Relaxed point defects in MgCdS2 (Pna21)

Each is one defect in a periodic cell, named by the atoms that it adds and removes. Nearby atoms may have rearranged, and its site needn't be the most stable one. Unless it was free, the lattice is the bulk crystal's, which may come from another functional.

P in place of one S atom (Cd12Mg12PS23, charge +3), loosely relaxed in r2SCAN+rVV10:
48
Lattice="-7.0577 0 6.6032 0 -8.1435 6.6032 7.0577 8.1435 6.6032" pbc="T T T"
Mg -0.737 -1.467 3.354
P 2.125 2.013 3.63
S 2.803 1.256 5.529
S -0.383 -0.846 5.603
S -0.638 -5.011 5.754
S 2.857 5.113 5.753
S -4.163 0.917 6.104
S -0.766 3.074 6.059
Cd -2.711 -1.33 6.357
Cd 0.625 -2.991 6.594
Mg 0.542 1.151 6.648
Mg 4.045 3.185 6.563
Cd -4.421 0.177 8.659
S -2.709 -1.513 8.936
S -6.268 -3.011 9.042
S 4.088 -0.916 9.014
S 0.495 1.015 9.046
S 3.975 3.057 8.972
S -2.685 -5.242 9.137
S 0.656 -2.823 9.102
S 0.453 5.106 9.232
S 4.103 6.918 9.173
S -3.266 3.098 9.331
Cd 6.335 3.196 9.779
Mg -3.995 -3.321 9.906
Mg 2.795 4.969 9.865
Cd -3.926 -7.22 9.966
Mg 2.895 -2.79 9.952
Mg -0.58 -0.929 9.964
Cd 2.839 1.058 10.045
Cd -0.629 2.985 10.083
Cd -0.406 -4.782 10.2
Mg -6.512 -7.061 12.05
S -4.071 -3.15 12.332
S 2.981 4.865 12.278
S -0.558 -0.85 12.397
S -0.636 7.178 12.373
S 2.829 1.099 12.574
S -0.677 2.991 12.591
Cd -2.953 -1.025 13.069
Cd 0.616 5.111 13.086
Cd 4.046 -0.992 13.23
Mg -3.087 -5.106 13.347
Cd 0.509 -2.965 13.308
Mg 4.174 2.981 13.281
Mg 0.556 1.061 13.429
S 0.613 0.988 15.983
Mg -0.725 -1.054 16.522

P in place of one S atom (Cd12Mg12PS23, charge +2, atomic moments summing to 0.5 μB), relaxed in r2SCAN+rVV10:
48
Lattice="-7.0577 0 6.6032 0 -8.1435 6.6032 7.0577 8.1435 6.6032" pbc="T T T"
Mg -0.756 -1.001 3.516
P 0.237 1.695 3.769
S -0.358 2.67 5.563
S -4.088 1.047 5.73
S 3.11 4.898 5.682
S -0.541 -0.989 5.902
S -0.633 -5.117 5.989
S 3.066 1.011 6.123
Cd 0.805 -3.011 6.558
Cd -2.967 -1.003 6.733
Mg 0.765 0.848 6.824
Mg 4.204 3.033 6.785
S -3.343 -4.882 8.789
Cd -0.882 -4.89 8.778
S -2.988 3.045 8.96
S 0.562 5.047 9.025
S 0.602 -2.896 9.118
S 4.154 7.074 9.056
S -6.476 -2.789 9.222
S 4.098 -1.125 9.212
S 0.483 0.993 9.184
S 4.018 3.126 9.207
S -3.017 -0.891 9.254
Cd -3.997 -7.09 9.768
Mg 2.925 -3.142 9.855
Mg -4.154 -2.909 9.92
Cd 6.404 3.272 9.904
Mg 2.851 5.156 9.858
Mg -0.669 -0.978 9.975
Cd 2.88 0.959 9.96
Cd -0.672 3.063 10.06
Cd -4.187 1.171 10.213
Mg -6.461 -7.124 12.021
S -3.908 -3.189 12.31
S 2.966 5.152 12.273
S -0.529 7.091 12.292
S -0.458 -1.035 12.415
S 2.85 1 12.502
S -0.561 2.977 12.6
Mg 3.957 3.078 12.959
Mg -2.864 -5.208 13.116
Cd 0.772 -3.114 13.098
Cd 4.151 -1.069 13.098
Cd -2.807 -1.131 13.301
Cd 0.658 5.088 13.282
Mg 0.581 0.973 13.37
S 0.479 1.01 15.927
Mg -0.648 -1.162 16.458

P in place of one S atom (Cd12Mg12PS23, charge +1), relaxed in r2SCAN+rVV10:
48
Lattice="-7.0577 0 6.6032 0 -8.1435 6.6032 7.0577 8.1435 6.6032" pbc="T T T"
S 0.421 0.776 2.439
Mg -0.605 -1.17 3.385
S -0.64 -5.201 5.795
S -0.517 -1.039 5.808
S 2.878 1.134 5.799
S -4.201 1.105 5.896
S 3.026 5.128 5.945
S -0.761 2.942 5.971
Cd -2.935 -0.99 6.53
Cd 0.651 -3.149 6.598
Mg 0.565 0.991 6.56
Mg 4.1 3.065 6.599
S -2.91 -4.974 9.027
P 1.138 -3.584 9.043
S 0.651 0.883 9.015
S 4.087 3.184 9.022
S -6.411 -3.061 9.15
S -2.835 -0.97 9.102
S 4.296 -0.926 9.067
S 0.613 5.144 9.132
S 4.14 7.136 9.278
Mg -4.068 -2.988 9.787
Mg -0.575 -0.956 9.935
Cd -4.287 0.997 9.869
Cd 3.063 1.087 9.93
Cd 6.474 2.994 9.881
Mg 2.95 5.142 9.903
Cd -4.094 -7.003 9.962
Cd -0.565 -5.208 9.978
Cd -0.086 2.991 10.081
Mg 3.091 -2.597 10.227
S -4.062 -3.005 12.193
S -0.503 -1.013 12.321
S 2.969 5.033 12.339
S -0.567 7.141 12.346
S 2.907 1.1 12.453
S -0.628 2.949 12.48
Cd -2.941 -0.967 13.119
Mg -6.524 -7.158 13.222
Mg -3.129 -4.978 13.173
Cd 0.573 -3.154 13.17
Mg 0.613 0.967 13.224
Mg 4.138 3.076 13.195
Cd 0.599 5.088 13.239
Cd 4.182 -0.895 13.376
S -3.981 -4.695 15.555
S 0.618 0.942 15.634
Mg -0.505 -0.986 16.538

P in place of one S atom (Cd24Mg24PS47, charge -1), relaxed in r2SCAN+rVV10:
96
Lattice="-7.0577 -8.1435 -6.6032 -7.0577 8.1435 -6.6032 14.1155 0 -6.6032" pbc="T T T"
P 0.485 0.888 -17.411
Mg 2.932 -3.043 -16.516
Mg -0.612 -1.056 -16.476
Cd -4.113 1.006 -16.525
Cd 2.766 1 -16.531
S -4.093 -3.133 -14.07
S 2.982 -3.129 -14.074
S -7.625 -0.972 -14.075
S 2.988 5.028 -14.074
S -0.569 -1.011 -14.02
S -4.183 1.06 -13.963
S 2.909 1.063 -13.933
S -0.66 3.004 -13.943
Mg 0.569 1.014 -13.259
Mg 4.112 -5.107 -13.197
Cd 0.603 -3.089 -13.189
Cd -10.015 -1.007 -13.163
Cd -2.955 -1.03 -13.194
Cd 4.123 -1.025 -13.212
Mg -6.498 1.005 -13.213
Mg -2.96 3.035 -13.213
Mg 4.1 3.039 -13.211
Cd 0.597 5.061 -13.216
S 0.53 -7.202 -10.766
S -3.002 -5.04 -10.789
S 4.034 -5.024 -10.77
S 0.511 0.945 -10.797
S 7.58 0.935 -10.772
S -6.538 0.951 -10.774
S -10.045 3.094 -10.758
S -3.024 3.096 -10.77
S 4.044 3.09 -10.766
S -6.427 -3.006 -10.67
S 4.145 -1.095 -10.654
S 0.601 5.127 -10.656
S 0.608 -3.014 -10.638
S 7.667 -3 -10.639
S -9.942 -1.087 -10.636
S -2.926 -1.089 -10.644
S 7.666 5.09 -10.639
S 4.11 7.019 -10.647
Cd 6.499 -5.216 -9.948
Cd -7.692 -5.087 -9.932
Cd -0.619 -5.112 -9.903
Mg -4.124 -3.073 -9.9
Mg 2.931 -3.069 -9.91
Mg 9.984 -3.08 -9.918
Mg -7.648 -1.036 -9.904
Mg -0.602 -1.03 -9.922
Mg 6.463 -1.045 -9.908
Cd -4.162 1.003 -9.9
Cd 2.896 0.989 -9.927
Cd 9.968 0.998 -9.898
Cd -0.63 3.033 -9.922
Cd 6.433 3.019 -9.897
Cd -7.685 3.052 -9.896
Mg -4.123 5.086 -9.903
Mg 2.91 5.06 -9.905
Mg -0.596 7.109 -9.908
S -4.086 -3.133 -7.466
S 2.974 -3.125 -7.472
S -7.594 -0.984 -7.467
S -0.557 -0.975 -7.482
S 6.517 -0.97 -7.469
S -4.086 5.037 -7.468
S -7.607 7.159 -7.535
S -4.154 -7.077 -7.406
S -0.656 -5.163 -7.357
S -7.71 -5.145 -7.407
S -4.181 1.067 -7.354
S 2.882 1.057 -7.37
S -0.658 2.984 -7.369
S 9.956 1.055 -7.349
S -7.691 2.996 -7.347
S 6.416 2.966 -7.346
Mg -6.485 -7.134 -6.627
Mg -2.973 -5.114 -6.582
Cd -6.477 -3.091 -6.567
Cd 0.588 -3.076 -6.614
Cd -2.95 -1.032 -6.612
Cd 4.129 -1.033 -6.616
Cd 11.219 -1.029 -6.584
Mg -6.501 1.008 -6.605
Mg 0.563 1.009 -6.627
Mg 7.641 0.999 -6.599
Mg 4.096 3.033 -6.618
Mg -2.976 3.051 -6.613
Cd -6.477 5.107 -6.576
Cd 0.576 5.079 -6.608
S 0.519 0.955 -4.198
S -3.026 3.098 -4.182
S 0.632 -3.014 -4.071
S -2.92 -1.089 -4.071
S 4.151 -1.092 -4.071
Mg -0.598 -1.04 -3.349
Cd 2.911 1.001 -3.328

P in place of one S atom (Cd24Mg24PS47, atomic moments summing to 0.5 μB), loosely relaxed in r2SCAN+rVV10:
96
Lattice="-7.0577 -8.1435 -6.6032 -7.0577 8.1435 -6.6032 14.1155 0 -6.6032" pbc="T T T"
P 0.553 0.969 -17.405
Mg 2.978 -3.067 -16.503
Mg -0.521 -1.163 -16.519
Cd -4.095 1.022 -16.508
Cd 2.867 0.987 -16.361
S -4.064 -3.114 -14.064
S 2.99 -3.113 -14.063
S -7.611 -0.957 -14.064
S -0.525 -0.97 -14.083
S 2.991 5.024 -14.066
S -4.157 1.065 -13.961
S -0.629 2.993 -13.979
S 2.925 1.061 -13.842
Mg 4.109 -5.093 -13.201
Cd 0.608 -3.069 -13.192
Cd -10 -1.006 -13.18
Cd -2.918 -1.019 -13.207
Cd 4.159 -1.043 -13.171
Mg -6.475 1.016 -13.208
Mg 0.577 1.022 -13.2
Mg -2.941 3.045 -13.221
Mg 4.123 3.063 -13.176
Cd 0.603 5.07 -13.201
S 0.563 -7.187 -10.753
S -2.988 -5.044 -10.766
S 4.115 -5.03 -10.764
S -6.513 0.954 -10.772
S 0.52 0.951 -10.761
S 7.609 0.951 -10.773
S -2.977 3.105 -10.781
S -6.415 -2.984 -10.669
S 7.726 -2.914 -10.677
S -2.887 -1.083 -10.659
S -10.075 3.063 -10.74
S 4.074 3.113 -10.742
S 7.733 5.043 -10.681
S 0.645 5.15 -10.654
S 4.203 7.065 -10.651
S 0.65 -3.014 -10.647
S -9.966 -1.064 -10.636
S 4.165 -1.08 -10.629
Cd -7.658 -5.077 -9.95
Cd 6.57 -5.044 -9.956
Cd -0.601 -5.097 -9.891
Mg -4.103 -3.057 -9.908
Mg 2.97 -3.068 -9.895
Mg 10.025 -3.059 -9.904
Mg -7.644 -1.02 -9.911
Mg -0.574 -1.041 -9.899
Mg 6.478 -1.001 -9.888
Cd -4.125 1.01 -9.914
Cd 2.915 1.01 -9.907
Cd 9.993 1.007 -9.9
Cd -7.674 3.038 -9.907
Cd 6.454 3.012 -9.882
Cd -0.596 3.061 -9.898
Mg -4.099 5.082 -9.912
Mg 2.961 5.1 -9.897
Mg -0.575 7.121 -9.9
S -4.054 -3.122 -7.471
S 2.993 -3.113 -7.458
S -7.588 -0.958 -7.476
S -0.527 -0.97 -7.462
S 6.53 -0.964 -7.453
S -4.053 5.036 -7.475
S -7.625 7.121 -7.531
S -7.716 -5.112 -7.415
S -4.157 1.067 -7.37
S 2.899 1.065 -7.36
S -7.692 2.98 -7.361
S -0.627 2.992 -7.351
S -4.217 -7.083 -7.337
S -0.657 -5.164 -7.343
S 9.96 1.069 -7.35
S 6.425 2.984 -7.337
Mg -6.591 -7.14 -6.722
Mg -2.977 -5.117 -6.581
Cd -6.444 -3.054 -6.615
Cd 0.604 -3.078 -6.608
Cd -2.923 -1.02 -6.613
Cd 4.137 -1.018 -6.597
Cd 11.188 -1.025 -6.596
Mg -6.469 1.016 -6.607
Mg 0.586 1.016 -6.605
Mg 7.646 1.014 -6.589
Mg -2.948 3.045 -6.619
Mg 4.105 3.041 -6.601
Cd -6.442 5.065 -6.624
Cd 0.603 5.091 -6.608
S 0.542 0.952 -4.166
S -2.987 3.098 -4.185
S 0.641 -3.027 -4.065
S -2.897 -1.081 -4.07
S 4.165 -1.077 -4.048
Mg -0.58 -1.048 -3.353
Cd 2.925 1.007 -3.287
